Y4ZnAs4O (P-43m)

This crystal was modelled from Y4ZnP4O (P-43m; itself a randomly generated crystal) by replacing P by As.

How was it computed?
Structure relaxed by PBEsol in the program VASP. Relaxed separately: the machine-learned potential SevenNet-0.

Computing times, on virtual CPUs of a shared server
Method | k-points | One run
PBEsol (VASP) | 6×6×6 | 4.2 min on 1 CPU
SevenNet-0 | n/a | under 1 s on 1 CPU
One run is the wall time to compute the 10-atom cell from scratch, at fixed geometry with those k-points, plus any analysis of its bands, orbitals and charges, which differs between methods.

Where are the atoms?
The crystal is cubic (P-43m). Its primitive cell in fractional coordinates:
a, b, c = 5.988, 5.988, 5.988 Å; α, β, γ = 90°, 90°, 90°
O 0 0 0
As 0.2692 0.2692 0.7308
As 0.7308 0.2692 0.2692
As 0.7308 0.7308 0.7308
As 0.2692 0.7308 0.2692
Zn 0.5 0.5 0.5
Y 0.2162 0.2162 0.2162
Y 0.7838 0.2162 0.7838
Y 0.7838 0.7838 0.2162
Y 0.2162 0.7838 0.7838

What does the calculation predict?
Property | Method and value
Formation energy (eV/atom) | PBEsol gives −1.502, SevenNet-0 gives −1.500
Volume per atom (Å³) | PBEsol gives 21.47, SevenNet-0 gives 22.68
Bulk modulus (GPa) | SevenNet-0 gives 60

It has no band gap in PBEsol.

What is known of its stability?
At 0 K, SevenNet-0 finds no imaginary vibration in a supercell of 80 atoms.